Relaxed structures from a DFT study of P on Si's site next to a vacancy of Si in SiO2 (P3221)

They can include metastable forms, forms that only their symmetry keeps from distorting, and reference structures, such as a clean host or a free molecule. Many lattices were held, and may come from another functional. Learned potentials proposed many of the starting structures, and made any amorphous part.

A supercell with the defect (96 O, 1 P and 46 Si atoms, net moment 1 μB), relaxed in HSE06:
143
Lattice="-12.2981 4.2602 0 -2.4596 -12.7805 0 7.3788 4.2602 10.8321" pbc="T T T"
Si -11.034 -1.902 0.023
Si -6.008 -10.452 0.111
Si -1.166 -1.949 0.12
Si -8.456 2.088 0.122
O -2.236 -6.117 0.583
O -7.24 -6.033 0.683
O -4.582 -1.812 0.656
O -9.615 -1.62 0.734
O -11.959 2.509 0.655
O -4.522 -10.207 0.75
O -9.637 -7.141 0.841
O -7.01 2.35 0.772
O -4.738 -6.749 1.079
O -12.073 -2.462 1.137
O -7.13 -2.462 1.101
Si -11.19 -6.861 1.237
O -9.525 1.778 1.281
O -4.51 1.878 1.315
O -2.099 -2.384 1.357
O -2.224 -10.998 1.515
Si -6.168 -6.522 1.778
Si -1.249 -6.543 1.776
Si -8.569 -2.24 1.796
P -3.594 -10.716 1.915
Si -3.617 -2.259 1.858
Si -11.011 1.993 1.857
Si -5.989 1.981 1.95
O -11.051 -5.488 2.185
O -11.655 -8.006 2.26
O -9.129 -3.655 2.317
O -6.636 -7.904 2.448
O -4.138 -3.667 2.421
O 0.739 -3.66 2.442
O -1.844 -7.838 2.537
O -1.906 0.823 2.478
O -6.42 0.558 2.571
O -6.039 -5.41 2.938
O -1.214 -5.364 2.872
O -3.74 -9.605 3.028
O -8.385 -1.179 3
O -3.617 -1.136 3.015
O 1.297 -1.187 3.055
O -5.979 3.117 3.103
Si -10.167 -4.532 3.198
Si -10.008 4.25 3.539
Si -0.165 -4.37 3.57
Si -5.091 -4.276 3.566
Si -7.392 -8.581 3.7
Si -2.733 -8.492 3.71
Si -7.452 -0.045 3.66
Si -2.627 -0.046 3.653
O -11.14 -3.51 4.016
O -6.044 -3.132 4.178
O -8.38 1.133 4.245
O -9.254 -5.249 4.346
O 1.462 1.151 4.268
O -1.032 -3.3 4.395
O -3.664 -7.434 4.507
O 0.817 -5.194 4.546
O -3.551 0.908 4.533
O -8.116 -7.498 4.616
O -1.482 -0.717 4.557
O -3.848 3.49 4.646
O -8.953 3.669 4.618
O -4.134 -4.864 4.71
O -1.766 -9.195 4.783
O -6.589 -0.662 4.873
Si 1.208 -6.628 5.167
Si -8.419 2.333 5.324
Si -8.512 -6.186 5.445
Si -6.087 -2.092 5.409
Si -1.059 -2.036 5.384
Si 1.343 2.26 5.419
Si -3.709 -6.172 5.538
Si -3.496 2.188 5.499
O -9.611 -2.236 5.802
O -6.958 2.626 5.935
O -4.626 -1.963 6.049
O 0.407 -1.814 6.001
O -2.23 -5.943 6.136
O -2.023 2.389 6.1
O 2.774 2.622 6.061
O -7.231 -5.566 6.268
O 0.178 -6.983 6.359
O -7.113 -2.609 6.536
O 2.912 -2.374 6.538
O -2.103 -2.31 6.576
O 0.424 1.693 6.619
O -7.088 6.168 6.605
O -4.536 1.914 6.687
O -4.762 -6.326 6.753
Si -8.606 -2.322 7.055
Si -1.144 -6.541 7.166
Si 1.432 -2.251 7.159
Si -3.557 -2.119 7.236
Si 3.757 2.121 7.241
Si -6.027 2.231 7.188
Si -1.021 1.931 7.274
Si -6.16 -5.91 7.479
O 1.042 -3.676 7.805
O -1.752 -7.834 7.892
O 3.697 -5.183 7.873
O 3.237 0.725 7.851
O -6.64 0.916 7.883
O 3.263 -7.791 8.017
O -1.501 0.578 7.979
O -3.847 -3.372 8.184
O -3.649 -0.81 8.164
O -5.935 3.46 8.213
O -4.185 5.506 8.206
O -0.802 -5.449 8.294
O 1.407 -1.122 8.304
O -0.999 3.066 8.407
O 3.826 3.222 8.423
O -5.944 -4.715 8.607
Si -7.67 0.051 8.743
Si 0.068 -4.272 8.945
Si 2.341 -0.001 8.974
Si -2.621 0.072 9.023
Si 2.317 -8.465 9.126
Si -0.086 4.202 9.071
Si -5.085 4.504 9.09
Si -4.689 -3.957 9.426
O -0.885 -3.089 9.46
O -6.733 -1.033 9.647
O 3.728 -3.283 9.685
O 1.389 1.049 9.724
O -3.458 1.263 9.692
O 1.402 -7.34 9.82
O 6.121 1.133 9.867
O -1.07 5.133 9.912
O -3.871 -5.148 10.092
O 3.303 -0.701 10.056
O 0.983 3.595 10.105
O 0.905 -4.832 10.218
O -1.878 -0.768 10.176
O -4.169 3.72 10.164
O 5.701 3.674 10.277
O -6.009 -0.298 10.491
O -4.684 -2.83 10.66
Si -1.209 -2.129 10.709
Si 3.698 -2.082 10.769
Si 1.345 2.215 10.831
